Relaxed structures from a DFT study of a Si dangling bond (backed by two Ge and one O) near the interface of HfO2/SiO2 on Si0.75Ge0.25(001) strained to Si

They can include metastable forms and reference structures, such as a clean host or a free molecule. Learned potentials proposed many of the starting structures, and made any amorphous part.

A reaction's end (Ge22H5Hf33O130SSi100, net moment 1 μB), relaxed in HSE06:
291
Lattice="10.8885 0 0 0 10.8885 0 1.0626 -0.3853 38.1647" pbc="T T T"
O 2.845 2.746 0.112
Si 4.045 3.846 0.247
O 8.302 8.124 0.163
Si 9.472 9.249 0.22
Si 1.59 1.74 0.348
Si 1.992 7.056 0.296
Si 7.197 6.968 0.419
Si 4.075 9.386 0.36
Si 7.496 1.794 0.522
Si 9.128 3.557 0.522
Si 0.24 8.124 1.518
Si 8.508 0.033 1.649
Ge 2.797 0.053 1.591
Si 5.668 2.76 1.636
Si 3.061 5.499 1.643
Ge 5.587 8.145 1.679
Ge 0.057 2.741 1.785
Ge 8.29 5.378 1.759
Si 4.289 1.364 2.963
Ge 1.55 4.204 3.006
Si 9.803 6.776 2.977
Si 1.495 9.502 3.003
Ge 7.015 9.604 2.99
Si 4.318 6.771 3.143
Si 9.756 1.273 3.19
Si 6.903 4.077 3.158
Si 5.605 0.028 4.391
Ge 2.921 2.727 4.371
Si 8.338 2.698 4.438
Si 0.193 5.494 4.447
Ge 8.397 8.146 4.362
Si 2.903 8.185 4.385
Si 5.638 5.447 4.543
Si 0.24 10.828 4.495
Si 1.577 1.356 5.814
Si 6.966 1.355 5.764
Si 4.245 4.086 5.808
Si 9.725 4.082 5.788
Si 1.555 6.841 5.766
Si 7.031 6.817 5.835
Si 4.276 9.535 5.78
Si 9.726 9.505 5.795
Ge 8.342 -0.008 7.15
Si 2.957 0.031 7.172
Si 0.199 2.72 7.167
Ge 5.602 2.7 7.159
Ge 2.893 5.47 7.173
Si 8.401 5.46 7.177
Ge 11.059 8.133 7.182
Si 5.648 8.182 7.174
Si 9.727 1.359 8.532
Ge 6.989 4.109 8.547
Ge 1.561 9.557 8.548
Si 4.281 1.355 8.598
Si 1.53 4.092 8.556
Si 4.307 6.809 8.551
Si 9.712 6.784 8.608
Si 6.995 9.523 8.571
Si 5.679 0.014 9.94
Si 11.025 -0.009 9.913
Si 2.937 2.782 9.904
Si 5.621 5.458 9.946
Si 8.35 8.172 9.945
Ge 8.348 2.688 9.954
Si 11.085 5.434 9.955
Ge 2.954 8.165 9.96
Si 1.541 1.385 11.13
Si 9.691 4.103 11.288
Si 1.551 6.795 11.328
Si 6.972 6.819 11.285
Si 4.364 9.55 11.294
Si 6.989 1.33 11.4
Si 4.298 4.103 11.357
Si 9.685 9.532 11.351
Ge 2.947 0.098 12.507
Ge 11.045 2.645 12.544
Si 2.97 5.527 12.701
Ge 8.321 5.466 12.689
Si 11.084 8.169 12.677
Si 8.326 -0.038 12.796
Si 5.647 2.72 12.759
Ge 5.674 8.178 12.75
Ge 1.554 4.063 13.877
Si 1.634 9.583 13.87
Si 4.276 1.32 14.074
Si 9.755 1.304 14.064
Si 9.73 6.84 14.072
Si 6.971 4.093 14.152
Si 4.228 6.899 14.187
Ge 7.026 9.509 14.347
Si 2.629 2.492 15.226
Si 10.901 5.198 15.219
Si 0.537 0.165 15.291
Si 8.694 2.957 15.31
Si 3.249 8.759 15.344
Si 5.834 5.746 15.446
Si 5.044 10.404 15.39
Si 8.244 7.82 15.626
O 1.556 1.365 15.721
O 9.797 4.09 15.772
O 7.057 6.737 15.878
H 0.772 5.802 16.332
O 8.157 2.191 16.649
O 3.047 3.29 16.573
O 11.186 10.238 16.698
H 5.281 -0.058 16.798
O 2.47 8.646 16.815
O 5.119 5.39 16.866
O 8.894 8.059 17.119
Si 1.273 9.358 17.67
Si 2.581 3.373 18.117
O 6.465 3.533 18.055
Si 7.854 2.709 18.151
O 1.063 3.975 18.232
O 10.038 5.907 18.163
Si 5.309 4.638 18.273
Si 9.787 7.493 18.358
O 11.217 8.246 18.366
O 9.218 3.468 18.629
O 2.663 1.898 18.74
O 3.819 4.207 18.779
Si 10.496 4.482 18.804
O 1.957 10.26 18.825
O 7.463 1.489 19.109
O 5.938 5.56 19.445
Si 2.053 0.748 19.676
O 9.014 7.74 19.788
O 11.437 1.253 20.042
O 6.658 10.069 20.126
Si 7.523 0.54 20.401
O 10.707 4.711 20.376
O 9.115 0.248 20.605
O 2.914 0.571 21.022
Si 6.371 5.182 20.962
Si 10.379 1.021 21.212
O 7.811 4.527 21.243
Si 9.189 7.98 21.384
Hf 5.989 8.791 21.45
O 5.265 4.159 21.593
O 6.366 6.654 21.66
O 7.058 1.206 21.787
O 3.236 5.758 21.826
O 10.348 8.939 21.771
Hf 9.699 4.455 21.987
O 4.146 8.225 22.036
O 10.022 2.405 22.054
O 9.306 6.567 22.228
O 7.842 8.551 22.196
O 2.84 3.146 22.328
O 1.55 7.705 22.304
Si 3.874 4.368 22.352
O 11.035 0.273 22.491
Si 3.008 7.187 22.527
O 5.407 10.254 22.729
Hf 3.125 1.034 22.932
O 11.265 4.801 23.307
Hf 0.691 9.232 23.286
O 2.587 9.956 23.439
Hf 7.567 6.631 23.484
Hf 6.569 0.846 23.677
O 4.881 1.934 23.725
O 1.574 1.817 23.878
O 3.829 4.598 24.006
O 6.46 5.005 23.984
Hf 10.426 1.542 24.108
O 8.843 4.861 24.104
O 8.395 1.982 24.157
O 3.34 7.208 24.198
O 5.871 7.603 24.204
Hf 1.831 3.827 24.334
Hf 4.436 9.19 24.279
O 11.451 7.823 24.814
Hf 10.413 6.028 24.889
O 8.716 7.434 24.943
O 10.627 10.608 24.886
O 6.211 10.152 25.046
Hf 5.032 5.914 25.148
O 3.704 0.329 25.218
Hf 7.486 3.604 25.173
O 10.994 3.062 25.416
O 1.366 5.481 25.611
O 6.563 1.675 25.68
Hf 4.526 2.187 25.859
O 2.703 3.004 26.049
O 5.572 4.004 26.089
Hf 2.148 7.313 26.163
O 3.698 8.772 26.174
O 6.688 6.263 26.491
O 3.748 6.025 26.665
O 8.598 9.757 26.678
O 9.776 5.991 26.765
Hf 6.816 -0.252 26.908
Hf 8.292 7.573 26.943
Hf 10.518 10.423 26.939
O 1.448 0.768 27.009
O 1.272 9.117 27.021
O 7.972 3.751 27.068
Hf 3.012 10.466 27.06
O 9.917 1.451 27.192
Hf 0.932 2.708 27.32
O 4.678 0.898 27.501
O 6.484 8.823 27.718
Hf 6.501 4.919 28.062
O 1.937 6.898 28.215
O 9.968 7.925 28.177
O 7.248 1.133 28.335
O 10.374 3.909 28.358
Hf 8.86 2.494 28.525
O 2.232 3.79 28.476
O 4.9 3.682 28.635
Hf 3.375 5.47 28.65
O 8.02 6.166 28.71
Hf 9.955 5.855 28.907
O 5.214 6.404 29.013
O 2.781 9.692 29.016
O 10.615 10.323 29.015
Hf 0.829 8.505 29.122
Hf 5.582 1.869 29.358
O 0.917 1.869 29.496
O 7.289 3.454 29.567
Hf 5.768 8.349 29.561
O 5.388 10.487 29.804
O 3.716 1.501 30.056
O 11.08 6.932 30.261
O 9.261 1.858 30.415
Hf 2.349 2.973 30.36
O 2.892 5.106 30.531
O 7.42 8.285 30.485
Hf 10.889 0.49 30.718
Hf 3.584 10.357 30.676
O 9.533 4.642 30.92
O 0.924 9.372 31.019
O 4.44 8.504 31.098
O 5.853 2.461 31.406
Hf 7.927 3.221 31.548
O 1.915 0.895 31.748
O 1.063 3.699 31.811
Si 10.584 4.501 32.127
Si 7.765 8.401 32.057
O 3.517 3.398 32.209
O 7.053 4.874 32.251
O 9.223 7.847 32.304
Hf 11.214 7.874 32.297
O 9.914 0.099 32.439
O 2.401 7.222 32.417
O 7.508 9.928 32.516
Hf 2.52 5.21 32.61
Si 4.819 2.589 32.664
O 7.831 1.691 32.792
O 11.243 5.818 32.768
O 6.579 7.54 32.83
O 3.119 9.844 32.815
O 4.224 1.112 33.036
Si 8.45 0.242 33.088
Si 2.702 0.484 33.127
O 4.739 5.984 33.134
O 9.791 3.586 33.245
Si 6.39 5.933 33.235
Hf 4.08 7.99 33.172
O 5.417 3.296 34.008
O 11.186 8.683 34.114
O 1.909 0.789 34.464
O 2.393 5.129 34.577
H 5.827 10.507 34.627
O 8.297 0.083 34.717
O 7.175 5.835 34.662
Si 10 3.448 34.899
O 3.286 7.552 34.97
S 5.45 9.326 35.134
O 11.515 2.886 35.262
O 8.815 2.515 35.44
O 9.625 4.917 35.438
O 9.215 7.472 35.409
O 3.498 2.502 35.509
Si 5.115 2.788 35.538
Si 10.73 8.098 35.533
Si 1.956 1.95 35.603
Si 8.467 6.054 35.627
Si 2.358 6.377 35.597
Si 7.841 1.256 35.728
O 6.224 1.573 35.654
H 4.319 9.803 35.668
O 11.738 6.889 35.898
O 5.442 3.759 36.806
O 10.816 9.163 36.79
O 1.871 1.236 37.055
O 2.809 5.855 37.076
O 7.854 5.973 37.127
O 8.125 0.781 37.231
H 10.676 3.605 37.365
O 4.02 7.915 38

A reaction's end (Ge22H5Hf33O130SSi100, net moment 1 μB), relaxed in HSE06:
291
Lattice="10.8885 0 0 0 10.8885 0 1.0626 -0.3853 38.1647" pbc="T T T"
O 2.842 2.73 0.106
Si 4.036 3.835 0.239
O 8.285 8.12 0.164
Si 9.461 9.239 0.225
Si 1.579 1.733 0.322
Si 1.891 6.947 0.329
Si 3.985 9.277 0.265
Si 7.197 6.95 0.413
Si 7.503 1.796 0.504
Si 9.136 3.551 0.515
Ge 2.813 0.03 1.506
Si 0.194 8.087 1.535
Si 8.494 0.026 1.64
Si 5.665 2.749 1.618
Ge 5.561 8.133 1.629
Si 3.032 5.447 1.662
Ge 0.053 2.716 1.781
Ge 8.284 5.36 1.756
Si 4.282 1.336 2.927
Ge 1.532 4.164 3.025
Si 9.772 6.756 2.996
Si 1.509 9.48 2.956
Ge 6.987 9.589 2.962
Si 6.892 4.06 3.148
Si 4.297 6.764 3.115
Si 9.745 1.255 3.184
Si 5.588 0.01 4.373
Ge 2.913 2.685 4.359
Si 8.328 2.683 4.43
Si 0.176 5.471 4.45
Ge 8.361 8.132 4.355
Si 2.891 8.17 4.371
Si 5.624 5.441 4.519
Si 0.248 10.805 4.462
Si 6.954 1.337 5.749
Si 1.567 1.328 5.808
Si 4.235 4.067 5.782
Si 9.71 4.062 5.788
Si 1.544 6.824 5.755
Si 7.01 6.8 5.831
Si 4.263 9.518 5.769
Si 9.721 9.488 5.766
Ge 8.339 -0.025 7.129
Ge 5.592 2.687 7.143
Si 2.947 0.01 7.167
Si 11.079 2.7 7.158
Ge 2.885 5.45 7.156
Si 8.386 5.444 7.171
Ge 11.045 8.118 7.167
Si 5.632 8.167 7.168
Si 9.716 1.342 8.523
Si 1.522 4.075 8.544
Ge 6.977 4.091 8.539
Si 4.294 6.79 8.541
Ge 1.547 9.538 8.54
Si 4.272 1.342 8.585
Si 9.701 6.769 8.598
Si 6.99 9.508 8.556
Si 5.673 0.002 9.927
Si 11.015 -0.025 9.905
Ge 8.339 2.672 9.946
Si 2.928 2.768 9.895
Si 5.61 5.442 9.938
Si 11.076 5.419 9.944
Si 8.341 8.158 9.937
Ge 2.942 8.147 9.951
Si 1.532 1.37 11.122
Si 9.683 4.088 11.279
Si 1.541 6.779 11.322
Si 6.963 6.804 11.277
Si 4.356 9.536 11.28
Si 9.676 9.518 11.344
Si 6.98 1.316 11.393
Si 4.289 4.089 11.35
Ge 2.941 0.084 12.497
Ge 11.037 2.631 12.538
Si 2.963 5.514 12.695
Ge 8.312 5.452 12.683
Ge 5.666 8.165 12.742
Si 11.076 8.156 12.671
Si 8.319 -0.051 12.789
Si 5.64 2.708 12.753
Ge 1.547 4.051 13.87
Si 1.627 9.57 13.863
Si 4.268 1.308 14.066
Si 9.747 1.292 14.058
Si 6.962 4.08 14.149
Si 9.722 6.828 14.065
Si 4.221 6.889 14.182
Ge 7.019 9.496 14.34
Si 2.623 2.482 15.222
Si 10.894 5.187 15.213
Si 0.53 0.154 15.285
Si 8.686 2.943 15.309
Si 3.242 8.751 15.339
Si 5.827 5.736 15.444
Si 5.037 10.393 15.381
Si 8.241 7.809 15.623
O 1.55 1.355 15.712
O 9.789 4.079 15.764
O 7.053 6.726 15.869
H 0.765 5.791 16.325
O 3.042 3.28 16.568
O 8.155 2.18 16.651
O 11.183 10.23 16.693
H 5.277 -0.067 16.789
O 2.467 8.644 16.812
O 5.114 5.387 16.864
O 8.89 8.049 17.114
Si 1.27 9.355 17.67
O 6.468 3.534 18.045
Si 2.58 3.367 18.115
Si 7.854 2.705 18.152
O 1.063 3.973 18.229
O 10.037 5.902 18.162
Si 5.309 4.635 18.273
Si 9.785 7.489 18.357
O 11.214 8.241 18.36
O 9.22 3.464 18.625
O 2.659 1.892 18.738
O 3.82 4.199 18.774
Si 10.496 4.479 18.806
O 1.952 10.258 18.825
O 7.457 1.493 19.117
O 5.938 5.556 19.445
Si 2.05 0.745 19.679
O 9.016 7.742 19.787
O 11.436 1.251 20.047
O 6.655 10.074 20.134
Si 7.52 0.544 20.41
O 10.708 4.708 20.376
O 9.113 0.253 20.608
O 2.914 0.572 21.024
Si 6.376 5.186 20.963
Si 10.377 1.024 21.219
O 7.815 4.53 21.241
Si 9.194 7.984 21.384
Hf 5.991 8.796 21.462
O 5.269 4.165 21.597
O 6.373 6.659 21.657
O 7.058 1.21 21.796
O 3.239 5.763 21.83
O 10.357 8.941 21.767
Hf 9.703 4.458 21.992
O 4.145 8.23 22.026
O 10.024 2.409 22.058
O 9.311 6.571 22.227
O 7.849 8.557 22.199
O 2.849 3.15 22.331
O 1.552 7.709 22.311
Si 3.879 4.374 22.357
O 11.03 0.276 22.499
Si 3.013 7.195 22.529
O 5.409 10.26 22.741
Hf 3.131 1.039 22.936
O 11.269 4.804 23.309
Hf 0.694 9.238 23.29
O 2.59 9.962 23.443
Hf 7.573 6.639 23.488
Hf 6.574 0.849 23.69
O 4.886 1.938 23.734
O 1.579 1.821 23.878
O 3.833 4.607 24.01
O 6.465 5.015 23.986
Hf 10.431 1.547 24.116
O 8.848 4.867 24.105
O 8.4 1.987 24.163
O 3.347 7.219 24.201
O 5.875 7.614 24.2
Hf 1.837 3.833 24.338
Hf 4.438 9.2 24.292
O 11.454 7.832 24.819
Hf 10.418 6.035 24.893
O 8.72 7.44 24.946
O 10.636 10.615 24.896
O 6.215 10.158 25.061
O 3.708 0.332 25.227
Hf 7.489 3.611 25.177
Hf 5.037 5.923 25.151
O 11.003 3.066 25.421
O 1.372 5.489 25.611
O 6.568 1.683 25.687
Hf 4.532 2.191 25.868
O 2.71 3.01 26.052
O 5.576 4.012 26.092
Hf 2.15 7.321 26.168
O 3.704 8.777 26.186
O 6.691 6.274 26.492
O 3.75 6.035 26.666
O 8.605 9.768 26.684
O 9.788 6.004 26.769
Hf 6.82 -0.249 26.926
O 1.458 0.775 27.021
Hf 8.298 7.583 26.951
O 1.279 9.126 27.031
Hf 10.524 10.431 26.95
O 7.979 3.761 27.069
Hf 3.019 10.471 27.076
O 9.928 1.46 27.201
Hf 0.941 2.715 27.329
O 4.688 0.902 27.509
O 6.503 8.826 27.74
Hf 6.509 4.928 28.065
O 1.934 6.902 28.218
O 9.975 7.938 28.184
O 7.258 1.144 28.343
O 10.385 3.922 28.359
Hf 8.87 2.507 28.531
O 2.246 3.796 28.48
O 4.909 3.688 28.64
Hf 3.38 5.48 28.649
O 8.03 6.174 28.707
Hf 9.966 5.868 28.914
O 5.217 6.409 29.014
O 2.794 9.695 29.031
O 10.626 10.334 29.026
Hf 0.839 8.518 29.134
Hf 5.591 1.879 29.368
O 0.93 1.883 29.505
O 7.301 3.474 29.569
Hf 5.769 8.346 29.583
O 5.4 10.49 29.813
O 3.729 1.509 30.066
O 11.083 6.952 30.274
O 9.274 1.882 30.42
Hf 2.363 2.986 30.367
O 2.888 5.135 30.53
O 7.403 8.227 30.528
Hf 10.902 0.503 30.73
Hf 3.603 10.358 30.696
O 9.552 4.665 30.914
O 0.935 9.383 31.032
O 4.452 8.511 31.124
O 5.868 2.484 31.409
Hf 7.941 3.247 31.551
O 1.932 0.892 31.754
O 1.079 3.712 31.817
Si 10.603 4.519 32.122
Si 7.756 8.415 32.091
O 3.538 3.426 32.202
O 7.069 4.916 32.249
O 9.219 7.868 32.344
Hf 11.216 7.892 32.309
O 9.912 0.115 32.437
O 2.416 7.26 32.478
O 7.505 9.959 32.475
Hf 2.548 5.244 32.608
Si 4.831 2.607 32.665
O 7.841 1.718 32.791
O 11.258 5.837 32.766
O 3.152 9.858 32.848
O 6.569 7.585 32.911
O 4.232 1.137 33.036
Si 8.441 0.258 33.077
Si 2.722 0.496 33.139
O 4.744 5.998 33.134
O 9.792 3.608 33.232
Si 6.391 5.953 33.244
Hf 4.105 8.024 33.244
O 5.425 3.313 34.013
O 11.191 8.71 34.124
O 1.902 0.804 34.457
O 2.399 5.126 34.573
O 8.298 0.084 34.702
O 7.18 5.838 34.673
Si 9.993 3.444 34.883
H 5.14 9.219 34.887
O 3.355 7.52 35.032
O 11.507 2.893 35.253
O 8.798 2.522 35.416
O 9.638 4.913 35.441
O 9.231 7.467 35.419
O 3.491 2.515 35.509
Si 5.112 2.789 35.535
Si 10.744 8.108 35.536
Si 1.951 1.963 35.59
Si 8.486 6.047 35.62
Si 2.374 6.358 35.61
Si 7.826 1.253 35.706
O 6.214 1.581 35.67
O 11.763 6.909 35.893
H 6.332 8.129 36.291
S 5.92 9.395 36.459
O 5.427 3.768 36.806
O 10.816 9.162 36.804
O 1.847 1.253 37.045
O 2.748 5.768 37.092
O 7.851 5.973 37.117
O 8.15 0.798 37.212
H 10.687 3.605 37.362
O 3.903 7.816 38.058
